Relaxed structures from a DFT study of an adatom of P on free-standing monolayer phosphorene

They can include metastable forms and reference structures, such as a clean host or a free molecule. Learned potentials proposed many of the starting structures, and made any amorphous part.

A slab (P145, charge -2, net moment 1 μB), relaxed in r2SCAN+rVV10:
145
Lattice="19.7268 0 0 0 27.5215 0 0 0 18" pbc="T T F"
P 1.647 7.292 7.225
P 4.941 7.294 7.22
P 8.226 7.292 7.218
P 11.51 7.29 7.219
P 14.793 7.29 7.222
P 18.08 7.291 7.226
P 0 8.758 7.197
P 3.293 8.76 7.197
P 6.585 8.765 7.196
P 9.869 8.761 7.196
P 13.151 8.761 7.196
P 16.436 8.76 7.197
P 1.647 11.885 7.177
P 4.935 11.883 7.174
P 8.226 11.879 7.172
P 11.516 11.876 7.17
P 14.802 11.879 7.172
P 18.088 11.883 7.176
P 6.582 13.35 7.172
P 9.873 13.345 7.172
P 13.158 13.347 7.17
P 0.004 13.354 7.178
P 3.292 13.354 7.176
P 16.444 13.351 7.175
P 8.231 16.444 7.196
P 1.643 16.491 7.222
P 4.93 16.478 7.207
P 11.517 16.453 7.195
P 14.811 16.476 7.203
P 18.096 16.49 7.22
P 6.593 17.926 7.222
P 9.871 17.918 7.209
P 13.155 17.929 7.219
P 3.289 17.957 7.242
P 16.449 17.954 7.236
P 4.956 20.963 7.24
P 1.656 2.74 7.311
P 4.93 2.714 7.32
P 8.219 2.699 7.315
P 11.505 2.698 7.317
P 14.795 2.703 7.332
P 18.073 2.726 7.34
P 3.308 4.208 7.264
P 6.583 4.174 7.282
P 9.863 4.167 7.283
P 13.148 4.166 7.29
P 16.421 4.192 7.283
P 19.72 4.193 7.281
P 0.005 17.967 7.26
P 8.223 21.039 7.268
P 11.512 21.044 7.262
P 14.798 21.026 7.272
P 6.563 22.479 7.284
P 9.865 22.51 7.284
P 13.159 22.504 7.29
P 16.43 22.517 7.339
P 8.197 25.652 7.343
P 11.497 25.655 7.341
P 9.846 27.119 7.349
P 19.72 27.054 7.311
P 1.616 21.114 7.365
P 18.134 21.123 7.366
P 3.335 22.492 7.352
P 4.898 25.63 7.437
P 14.791 25.648 7.389
P 6.538 27.106 7.38
P 13.149 27.117 7.363
P 16.446 27.103 7.415
P 0.02 22.637 7.517
P 18.065 25.622 7.528
P 3.251 27.091 7.466
P 1.619 25.627 7.665
P 0.01 0.511 9.305
P 3.294 5.046 9.349
P 1.648 6.513 9.335
P 4.94 6.512 9.331
P 8.224 6.508 9.331
P 11.507 6.506 9.335
P 14.789 6.512 9.338
P 18.08 6.512 9.338
P 0.003 9.602 9.284
P 3.293 9.604 9.284
P 6.582 9.605 9.285
P 9.869 9.605 9.287
P 13.155 9.602 9.288
P 16.44 9.602 9.287
P 1.647 11.068 9.276
P 4.937 11.071 9.274
P 8.226 11.072 9.275
P 11.514 11.071 9.276
P 14.798 11.07 9.277
P 18.085 11.068 9.277
P 9.875 14.145 9.278
P 0.005 14.164 9.28
P 3.294 14.162 9.277
P 6.581 14.157 9.274
P 13.161 14.155 9.275
P 16.444 14.159 9.279
P 1.65 15.63 9.3
P 4.939 15.628 9.291
P 8.233 15.615 9.286
P 11.514 15.617 9.287
P 14.801 15.625 9.29
P 18.086 15.628 9.3
P 3.297 18.737 9.35
P 6.591 18.706 9.329
P 9.871 18.712 9.318
P 13.151 18.717 9.329
P 16.442 18.733 9.348
P 4.957 20.19 9.339
P 8.23 20.177 9.348
P 11.509 20.183 9.344
P 9.853 0.432 9.44
P 4.931 1.94 9.438
P 8.215 1.909 9.426
P 11.495 1.905 9.428
P 14.786 1.916 9.448
P 1.667 1.999 9.428
P 0 5.046 9.359
P 6.581 5.041 9.361
P 9.865 5.038 9.362
P 13.149 5.04 9.369
P 16.433 5.045 9.363
P 0.007 18.741 9.375
P 1.655 20.211 9.421
P 14.789 20.19 9.358
P 18.082 20.205 9.418
P 3.269 23.238 9.412
P 6.558 23.291 9.394
P 9.855 23.314 9.385
P 13.133 23.312 9.398
P 16.407 23.294 9.432
P 8.197 24.76 9.406
P 11.494 24.78 9.416
P 13.144 0.443 9.451
P 16.432 0.445 9.489
P 3.277 0.476 9.512
P 6.561 0.45 9.457
P 18.04 1.965 9.463
P 4.886 24.705 9.484
P 14.776 24.766 9.46
P 18.018 24.822 9.639
P 19.706 23.381 9.654
P 1.511 25.054 9.821
P 0.189 26.651 10.83

A slab (P145, net moment 1 μB), relaxed in HSE06:
145
Lattice="19.7035 0 0 0 27.4992 0 0 0 18" pbc="T T F"
P 1.642 11.861 7.247
P 4.926 11.863 7.244
P 8.211 11.863 7.245
P 11.492 11.863 7.245
P 14.777 11.862 7.245
P 18.061 11.861 7.247
P 0 13.331 7.231
P 3.284 13.332 7.229
P 6.569 13.332 7.229
P 9.852 13.335 7.229
P 13.135 13.332 7.229
P 16.42 13.332 7.23
P 8.213 16.447 7.232
P 11.49 16.447 7.232
P 1.642 16.452 7.233
P 4.928 16.451 7.233
P 14.775 16.451 7.233
P 18.062 16.452 7.233
P 0 8.744 7.322
P 3.285 8.745 7.319
P 9.852 8.743 7.315
P 16.419 8.745 7.319
P 6.579 8.756 7.306
P 13.125 8.756 7.307
P 0 17.923 7.256
P 3.286 17.921 7.253
P 6.573 17.918 7.252
P 9.852 17.921 7.25
P 13.13 17.918 7.252
P 16.418 17.921 7.253
P 1.644 21.047 7.346
P 4.949 21.032 7.327
P 14.755 21.031 7.327
P 18.06 21.047 7.346
P 8.214 21.066 7.345
P 11.489 21.066 7.345
P 1.643 7.275 7.383
P 4.938 7.286 7.351
P 8.211 7.275 7.358
P 11.493 7.275 7.358
P 14.766 7.285 7.351
P 18.061 7.275 7.383
P 0 22.518 7.435
P 3.305 22.5 7.41
P 6.567 22.528 7.403
P 9.852 22.538 7.412
P 13.136 22.528 7.403
P 16.399 22.499 7.41
P 6.566 4.134 7.508
P 9.852 4.131 7.502
P 13.138 4.133 7.509
P 0 4.212 7.51
P 3.301 4.176 7.495
P 16.402 4.175 7.495
P 1.622 2.726 7.613
P 4.917 2.676 7.581
P 8.207 2.668 7.566
P 11.497 2.667 7.566
P 14.787 2.675 7.581
P 18.082 2.726 7.613
P 8.197 25.643 7.558
P 11.507 25.643 7.558
P 4.874 25.673 7.639
P 14.83 25.673 7.64
P 6.544 27.107 7.626
P 9.852 27.106 7.588
P 13.159 27.107 7.627
P 1.64 25.6 7.651
P 18.064 25.6 7.651
P 3.218 27.128 7.724
P 16.485 27.128 7.725
P 0 27 8.15
P 1.644 11.084 9.341
P 4.929 11.084 9.337
P 8.212 11.085 9.338
P 11.491 11.085 9.338
P 14.774 11.084 9.338
P 18.059 11.084 9.341
P 0 14.157 9.306
P 3.285 14.156 9.305
P 6.569 14.156 9.305
P 9.852 14.154 9.306
P 13.135 14.156 9.305
P 16.419 14.156 9.305
P 1.643 15.623 9.307
P 4.927 15.623 9.307
P 8.211 15.622 9.307
P 11.493 15.622 9.307
P 14.777 15.623 9.307
P 18.061 15.623 9.307
P 3.29 18.692 9.348
P 6.577 18.689 9.347
P 9.852 18.7 9.345
P 13.127 18.689 9.347
P 16.413 18.692 9.348
P 0 9.619 9.375
P 3.288 9.618 9.374
P 6.572 9.618 9.367
P 9.852 9.616 9.372
P 13.132 9.618 9.367
P 16.416 9.618 9.375
P 0 18.691 9.352
P 1.646 20.155 9.392
P 4.936 20.154 9.38
P 8.211 20.164 9.39
P 11.493 20.164 9.39
P 14.767 20.154 9.38
P 18.058 20.155 9.392
P 0 5.093 9.55
P 3.307 5.093 9.536
P 6.568 5.069 9.538
P 9.852 5.059 9.533
P 13.136 5.069 9.538
P 16.397 5.092 9.537
P 8.213 6.528 9.465
P 11.491 6.528 9.465
P 1.659 6.553 9.496
P 4.944 6.556 9.457
P 14.76 6.555 9.457
P 18.045 6.553 9.496
P 3.335 23.152 9.538
P 16.369 23.151 9.538
P 6.579 23.252 9.522
P 9.852 23.267 9.525
P 13.124 23.252 9.522
P 0 23.186 9.564
P 1.698 24.605 9.638
P 18.005 24.604 9.638
P 4.916 24.689 9.647
P 8.208 24.732 9.593
P 11.496 24.732 9.594
P 14.787 24.688 9.647
P 6.568 0.428 9.697
P 9.852 0.419 9.671
P 13.136 0.428 9.698
P 4.939 1.913 9.691
P 8.214 1.896 9.664
P 11.489 1.896 9.665
P 14.765 1.913 9.691
P 3.216 0.526 9.792
P 16.488 0.526 9.793
P 1.843 2.278 9.773
P 17.861 2.278 9.773
P -0.001 26.911 10.352
P 0.001 1.535 10.771

A slab (P145, charge -1), relaxed in HSE06:
145
Lattice="19.7035 0 0 0 27.4992 0 0 0 18" pbc="T T F"
P 8.219 2.734 7.246
P 4.917 2.771 7.237
P 6.582 4.206 7.239
P 9.867 4.197 7.239
P 3.321 4.298 7.203
P 1.652 7.267 7.244
P 4.953 7.304 7.221
P 8.226 7.316 7.21
P 11.509 7.301 7.223
P 14.8 7.274 7.241
P 0.008 8.734 7.236
P 3.289 8.748 7.22
P 16.445 8.737 7.237
P 6.586 8.788 7.209
P 9.873 8.779 7.212
P 13.165 8.753 7.221
P 1.653 11.867 7.206
P 4.937 11.872 7.201
P 8.225 11.878 7.203
P 11.51 11.876 7.202
P 14.793 11.871 7.207
P 18.074 11.867 7.209
P 0.012 13.337 7.212
P 3.293 13.339 7.208
P 6.579 13.343 7.206
P 9.868 13.346 7.206
P 13.153 13.343 7.21
P 16.435 13.339 7.213
P 1.653 16.454 7.224
P 4.939 16.452 7.224
P 8.22 16.456 7.227
P 11.501 16.457 7.228
P 14.783 16.457 7.229
P 18.069 16.457 7.226
P 0.01 17.923 7.244
P 3.297 17.922 7.239
P 6.578 17.924 7.239
P 9.86 17.927 7.243
P 13.142 17.928 7.247
P 16.425 17.925 7.247
P 11.512 2.733 7.259
P 14.78 2.716 7.31
P 1.708 2.764 7.295
P 19.679 4.12 7.341
P 13.153 4.21 7.253
P 18.077 7.257 7.264
P 1.668 21 7.258
P 4.935 21.04 7.278
P 8.213 21.048 7.283
P 11.495 21.048 7.293
P 14.767 21.024 7.286
P 18.059 21.016 7.276
P 0.018 22.467 7.28
P 3.284 22.499 7.301
P 6.57 22.516 7.298
P 9.853 22.517 7.304
P 13.14 22.513 7.321
P 16.417 22.488 7.327
P 4.882 25.632 7.341
P 8.192 25.618 7.315
P 11.494 25.617 7.336
P 18.053 25.694 7.27
P 6.542 27.083 7.297
P 9.844 27.079 7.303
P 16.493 4.096 7.357
P 14.787 25.634 7.388
P 1.6 25.655 7.431
P 3.246 27.113 7.393
P 13.134 27.088 7.357
P 18.101 2.578 7.511
P 16.398 27.12 7.503
P 19.673 27.115 7.674
P 18.07 24.705 9.239
P 6.543 0.48 9.34
P 8.201 1.921 9.323
P 11.475 1.924 9.343
P 1.619 2.006 9.334
P 4.908 1.95 9.325
P 3.32 5.024 9.304
P 6.587 5.041 9.311
P 9.863 5.036 9.309
P 13.141 5.027 9.327
P 1.662 6.475 9.332
P 4.948 6.512 9.304
P 8.226 6.507 9.291
P 11.505 6.501 9.305
P 14.796 6.48 9.327
P 0.015 9.582 9.303
P 3.298 9.584 9.292
P 6.588 9.6 9.286
P 9.867 9.599 9.288
P 13.153 9.589 9.293
P 16.434 9.585 9.303
P 1.656 11.051 9.285
P 4.937 11.057 9.28
P 8.228 11.071 9.283
P 11.513 11.061 9.281
P 14.795 11.056 9.286
P 18.077 11.051 9.289
P 6.579 14.15 9.288
P 0.011 14.152 9.291
P 3.295 14.15 9.289
P 9.864 14.151 9.288
P 13.147 14.152 9.291
P 16.431 14.153 9.292
P 1.654 15.619 9.296
P 4.937 15.618 9.296
P 8.221 15.619 9.297
P 11.505 15.621 9.299
P 14.788 15.62 9.299
P 18.073 15.62 9.297
P 0.01 18.716 9.33
P 3.297 18.718 9.326
P 6.575 18.723 9.325
P 9.855 18.724 9.329
P 13.136 18.719 9.335
P 16.425 18.717 9.334
P 1.653 20.184 9.333
P 4.934 20.191 9.345
P 8.214 20.194 9.347
P 18.07 20.184 9.344
P 3.232 0.545 9.421
P 9.838 0.456 9.355
P 13.115 0.469 9.408
P 14.742 1.944 9.388
P 0.025 4.999 9.393
P 16.433 5.008 9.395
P 18.083 6.471 9.358
P 11.497 20.192 9.356
P 14.78 20.185 9.352
P 0.026 23.228 9.373
P 3.286 23.285 9.396
P 6.562 23.32 9.382
P 9.84 23.322 9.388
P 13.128 23.309 9.41
P 16.383 23.26 9.427
P 4.91 24.779 9.406
P 8.199 24.794 9.391
P 11.488 24.784 9.408
P 14.774 24.779 9.446
P 1.632 24.747 9.46
P 16.34 0.415 9.599
P 18.046 1.828 9.635
P 19.537 0.118 9.829
P 18.207 26.058 10.799

A slab (P145, charge +1), relaxed in rev-vdW-DF2:
145
Lattice="19.8523 0 0 0 27.2467 0 0 0 18" pbc="T T F"
P 18.181 25.401 7.223
P 0.016 26.821 7.222
P 11.53 2.693 7.412
P 14.84 2.74 7.363
P 18.137 2.73 7.409
P 13.166 4.217 7.412
P 16.494 4.242 7.404
P 1.704 20.734 7.409
P 5.032 20.759 7.416
P 0.06 22.246 7.414
P 3.357 22.236 7.368
P 6.668 22.282 7.416
P 1.679 25.329 7.372
P 4.983 25.344 7.389
P 8.277 25.36 7.422
P 11.577 25.366 7.434
P 14.878 25.382 7.401
P 3.319 26.84 7.402
P 6.62 26.856 7.434
P 9.921 26.862 7.421
P 13.214 26.878 7.387
P 16.518 26.893 7.371
P 4.911 2.607 7.54
P 8.216 2.653 7.47
P 6.544 4.128 7.513
P 9.857 4.168 7.459
P 19.845 4.156 7.497
P 1.638 7.192 7.542
P 4.926 7.179 7.538
P 8.235 7.189 7.515
P 11.545 7.208 7.491
P 14.859 7.216 7.489
P 18.181 7.208 7.513
P 3.288 8.685 7.531
P 6.579 8.676 7.525
P 9.885 8.693 7.508
P 13.2 8.705 7.495
P 16.525 8.701 7.498
P 19.843 8.691 7.517
P 1.655 11.742 7.526
P 4.965 11.742 7.525
P 8.271 11.741 7.521
P 11.578 11.741 7.519
P 14.886 11.742 7.519
P 18.197 11.743 7.522
P 0.001 13.235 7.523
P 3.311 13.235 7.52
P 6.62 13.236 7.52
P 9.927 13.236 7.521
P 13.233 13.236 7.525
P 16.543 13.235 7.526
P 1.673 16.276 7.502
P 4.997 16.271 7.499
P 8.313 16.284 7.512
P 11.619 16.301 7.529
P 14.909 16.292 7.534
P 18.207 16.286 7.52
P 0.017 17.769 7.518
P 3.338 17.761 7.494
P 6.653 17.769 7.496
P 9.963 17.787 7.519
P 13.271 17.798 7.542
P 16.56 17.785 7.546
P 8.34 20.808 7.463
P 11.653 20.848 7.516
P 18.205 20.82 7.501
P 9.981 22.322 7.473
P 13.287 22.368 7.542
P 1.572 2.591 7.587
P 3.235 4.069 7.581
P 14.962 20.907 7.585
P 16.625 22.385 7.589
P 19.657 0.356 9.318
P 18.392 24.621 9.319
P 13.216 0.43 9.505
P 16.477 0.418 9.51
P 11.55 1.902 9.533
P 14.846 1.937 9.476
P 18.091 1.948 9.525
P 0.107 23.029 9.529
P 3.351 23.041 9.479
P 6.647 23.076 9.536
P 4.982 24.548 9.507
P 1.721 24.56 9.512
P 3.299 0.244 9.57
P 6.61 0.327 9.584
P 9.917 0.387 9.55
P 4.922 1.792 9.647
P 8.24 1.856 9.588
P 6.58 4.898 9.641
P 9.891 4.908 9.598
P 13.196 4.92 9.563
P 16.499 4.929 9.559
P 19.806 4.923 9.624
P 8.234 6.398 9.636
P 11.54 6.411 9.61
P 14.845 6.421 9.605
P 18.155 6.419 9.631
P 6.601 9.465 9.648
P 9.908 9.461 9.637
P 13.217 9.461 9.628
P 16.529 9.463 9.628
P 19.841 9.47 9.64
P 8.257 10.958 9.645
P 11.564 10.955 9.641
P 14.874 10.955 9.639
P 18.184 10.959 9.644
P 0.013 14.016 9.645
P 3.324 14.02 9.641
P 6.633 14.02 9.643
P 9.94 14.017 9.646
P 1.668 15.512 9.631
P 4.981 15.515 9.631
P 8.29 15.514 9.64
P 18.209 15.506 9.643
P 0.042 18.557 9.636
P 3.353 18.555 9.61
P 6.657 18.566 9.614
P 9.964 18.579 9.641
P 1.699 20.047 9.564
P 5.002 20.056 9.567
P 8.306 20.068 9.603
P 11.618 20.079 9.645
P 18.243 20.054 9.629
P 9.957 23.121 9.59
P 13.276 23.185 9.649
P 8.281 24.591 9.552
P 11.587 24.65 9.585
P 14.899 24.734 9.57
P 1.593 1.689 9.716
P 3.262 4.901 9.687
P 1.616 6.407 9.667
P 4.925 6.391 9.664
P 3.298 9.473 9.652
P 1.643 10.965 9.651
P 4.954 10.966 9.651
P 13.244 14.009 9.653
P 16.554 14.01 9.652
P 11.597 15.51 9.651
P 14.9 15.502 9.654
P 13.273 18.586 9.668
P 16.581 18.569 9.671
P 14.936 20.075 9.691
P 16.604 23.288 9.717
P 19.023 26.113 10.778

A slab (P145, net moment 1 μB), relaxed in rev-vdW-DF2:
145
Lattice="19.8523 0 0 0 27.2467 0 0 0 18" pbc="T T F"
P 8.248 2.654 7.327
P 11.56 2.676 7.3
P 14.866 2.706 7.279
P 18.163 2.688 7.335
P 6.585 4.139 7.336
P 3.292 4.153 7.348
P 9.895 4.158 7.311
P 13.2 4.191 7.288
P 16.519 4.204 7.29
P 19.845 4.153 7.336
P 1.649 7.197 7.329
P 4.949 7.193 7.33
P 8.255 7.2 7.317
P 11.563 7.208 7.307
P 14.874 7.208 7.307
P 18.191 7.201 7.321
P 3.302 8.692 7.319
P 6.601 8.692 7.318
P 9.907 8.699 7.311
P 13.219 8.703 7.304
P 16.536 8.696 7.306
P 19.848 8.691 7.314
P 1.655 11.741 7.31
P 4.963 11.741 7.311
P 8.272 11.741 7.31
P 11.58 11.741 7.308
P 14.889 11.741 7.306
P 18.198 11.742 7.308
P 0.001 13.234 7.308
P 3.31 13.235 7.308
P 6.618 13.235 7.309
P 9.927 13.235 7.309
P 13.236 13.235 7.31
P 16.544 13.235 7.309
P 1.663 16.28 7.308
P 4.98 16.273 7.305
P 8.292 16.277 7.311
P 11.598 16.285 7.317
P 14.897 16.284 7.318
P 18.204 16.285 7.313
P 0.009 17.775 7.322
P 3.325 17.767 7.308
P 6.636 17.768 7.308
P 9.943 17.776 7.317
P 13.25 17.783 7.329
P 16.55 17.779 7.328
P 1.681 20.77 7.29
P 5 20.784 7.289
P 8.304 20.819 7.311
P 11.614 20.837 7.335
P 14.908 20.825 7.349
P 18.206 20.822 7.336
P 0.037 22.285 7.334
P 3.333 22.27 7.281
P 6.639 22.3 7.302
P 9.951 22.322 7.327
P 4.96 25.356 7.324
P 8.271 25.364 7.321
P 11.587 25.366 7.329
P 14.9 25.375 7.347
P 18.197 25.388 7.262
P 0.002 26.836 7.265
P 3.298 26.848 7.348
P 6.611 26.856 7.33
P 9.926 26.859 7.321
P 13.238 26.866 7.323
P 1.635 2.649 7.385
P 4.933 2.644 7.357
P 13.266 22.333 7.358
P 16.566 22.328 7.386
P 1.655 25.344 7.378
P 16.543 26.879 7.378
P 9.923 0.396 9.443
P 13.234 0.429 9.434
P 19.718 0.399 9.358
P 11.566 1.902 9.428
P 14.867 1.937 9.404
P 9.911 4.935 9.436
P 13.215 4.941 9.422
P 16.52 4.947 9.425
P 8.255 6.425 9.443
P 11.561 6.433 9.432
P 14.866 6.44 9.432
P 18.18 6.436 9.45
P 3.304 9.477 9.441
P 6.612 9.476 9.44
P 9.918 9.475 9.436
P 13.228 9.473 9.43
P 16.538 9.473 9.432
P 19.847 9.475 9.437
P 1.649 10.969 9.437
P 4.959 10.97 9.439
P 8.266 10.971 9.436
P 11.574 10.967 9.433
P 14.884 10.965 9.432
P 18.193 10.966 9.434
P 0.006 14.009 9.434
P 3.315 14.011 9.433
P 6.625 14.009 9.434
P 9.933 14.005 9.436
P 13.241 14.006 9.437
P 16.55 14.007 9.436
P 1.661 15.503 9.433
P 4.972 15.503 9.432
P 8.282 15.501 9.436
P 11.588 15.5 9.439
P 14.895 15.499 9.44
P 18.204 15.501 9.436
P 3.333 18.536 9.434
P 6.639 18.543 9.433
P 9.944 18.551 9.443
P 1.679 20.029 9.426
P 4.984 20.035 9.423
P 8.289 20.042 9.437
P 3.331 23.039 9.406
P 6.632 23.074 9.429
P 4.965 24.547 9.436
P 8.275 24.58 9.444
P 18.334 24.575 9.354
P 3.29 0.353 9.481
P 6.607 0.378 9.458
P 16.517 0.423 9.506
P 1.639 1.859 9.52
P 4.938 1.862 9.483
P 8.258 1.878 9.451
P 18.133 1.975 9.478
P 3.291 4.936 9.468
P 6.601 4.931 9.456
P 19.832 4.938 9.455
P 1.636 6.431 9.458
P 4.95 6.428 9.46
P 0.019 18.54 9.45
P 13.25 18.549 9.458
P 16.563 18.546 9.457
P 11.598 20.046 9.455
P 14.909 20.04 9.468
P 18.219 20.038 9.455
P 0.066 22.998 9.475
P 9.941 23.098 9.451
P 13.26 23.114 9.483
P 16.559 23.119 9.522
P 1.68 24.552 9.506
P 11.592 24.599 9.458
P 14.907 24.625 9.481
P 19.019 26.107 10.738

A slab (P145, charge -1), relaxed in rev-vdW-DF2:
145
Lattice="19.8523 0 0 0 27.2467 0 0 0 18" pbc="T T F"
P 1.655 7.201 7.235
P 4.968 7.203 7.23
P 8.271 7.202 7.23
P 11.578 7.2 7.232
P 14.882 7.2 7.234
P 18.19 7.201 7.235
P 3.311 8.695 7.21
P 6.621 8.7 7.211
P 9.925 8.695 7.214
P 13.229 8.697 7.214
P 16.536 8.695 7.212
P 19.85 8.691 7.208
P 1.653 11.749 7.197
P 4.959 11.747 7.195
P 8.268 11.744 7.193
P 11.583 11.741 7.193
P 14.892 11.744 7.196
P 18.199 11.747 7.198
P -0.001 13.243 7.191
P 3.306 13.243 7.189
P 6.614 13.24 7.187
P 9.927 13.234 7.19
P 13.237 13.237 7.188
P 16.545 13.24 7.191
P 1.648 16.309 7.229
P 4.953 16.296 7.214
P 8.273 16.262 7.205
P 11.582 16.268 7.206
P 14.899 16.291 7.214
P 18.206 16.307 7.229
P 3.304 17.801 7.235
P 6.625 17.771 7.217
P 9.925 17.759 7.208
P 13.232 17.769 7.218
P 16.548 17.796 7.233
P 4.982 20.733 7.23
P 8.266 2.644 7.311
P 11.575 2.644 7.314
P 1.668 2.701 7.291
P 4.955 2.662 7.314
P 14.89 2.655 7.323
P 18.183 2.692 7.313
P 6.62 4.145 7.285
P 9.921 4.138 7.286
P 13.227 4.139 7.291
P 3.332 4.192 7.255
P 16.518 4.181 7.269
P 19.846 4.181 7.263
P 0 17.809 7.252
P 8.269 20.816 7.254
P 11.58 20.819 7.253
P 14.884 20.783 7.257
P 1.62 20.873 7.339
P 18.237 20.876 7.339
P 3.345 22.28 7.309
P 6.596 22.28 7.265
P 9.922 22.309 7.27
P 13.243 22.298 7.277
P 16.529 22.301 7.311
P 8.246 25.376 7.324
P 11.574 25.377 7.326
P 19.845 26.78 7.272
P 9.91 26.864 7.339
P 4.924 25.357 7.406
P 14.894 25.368 7.38
P 3.262 26.836 7.442
P 16.562 26.844 7.41
P 6.577 26.856 7.363
P 13.24 26.862 7.355
P 0.007 22.419 7.471
P 18.186 25.334 7.539
P 1.631 25.335 7.622
P 0.009 0.509 9.287
P -0.001 9.485 9.327
P 3.309 9.487 9.329
P 6.617 9.49 9.33
P 9.925 9.491 9.332
P 13.233 9.489 9.332
P 16.541 9.487 9.33
P 1.653 10.978 9.326
P 4.962 10.981 9.324
P 8.27 10.984 9.323
P 11.58 10.983 9.323
P 14.888 10.98 9.325
P 18.198 10.977 9.326
P 0.001 14.011 9.321
P 3.307 14.01 9.319
P 6.613 14.006 9.315
P 9.928 13.991 9.319
P 13.238 14.003 9.316
P 16.546 14.007 9.32
P 1.655 15.503 9.345
P 4.962 15.502 9.333
P 8.276 15.488 9.326
P 11.579 15.488 9.327
P 14.891 15.498 9.332
P 18.198 15.501 9.344
P 6.622 18.512 9.349
P 9.925 18.517 9.339
P 8.262 1.897 9.447
P 11.569 1.895 9.448
P 1.678 2.01 9.439
P -0.001 4.965 9.38
P 3.312 4.967 9.376
P 6.616 4.962 9.394
P 9.922 4.959 9.394
P 13.23 4.961 9.399
P 16.537 4.968 9.384
P 1.655 6.459 9.37
P 4.967 6.46 9.366
P 8.27 6.454 9.366
P 11.575 6.452 9.368
P 14.88 6.459 9.37
P 18.195 6.458 9.37
P 0.002 18.544 9.396
P 3.308 18.542 9.371
P 13.229 18.516 9.35
P 16.544 18.535 9.37
P 1.658 20.041 9.441
P 4.977 20.021 9.365
P 8.273 20.007 9.367
P 11.576 20.008 9.365
P 14.878 20.015 9.378
P 18.193 20.033 9.437
P 3.291 22.983 9.411
P 6.594 23.041 9.405
P 16.522 23.023 9.435
P 9.914 23.065 9.399
P 13.223 23.055 9.413
P 8.245 24.536 9.421
P 11.572 24.55 9.429
P 3.28 0.444 9.528
P 6.595 0.415 9.476
P 9.914 0.398 9.461
P 13.234 0.411 9.471
P 16.552 0.426 9.51
P 4.954 1.929 9.459
P 14.886 1.914 9.465
P 18.16 1.983 9.463
P 4.913 24.484 9.49
P 14.886 24.524 9.476
P 19.835 23.085 9.643
P 18.166 24.598 9.685
P 1.547 24.746 9.795
P 0.141 26.353 10.813
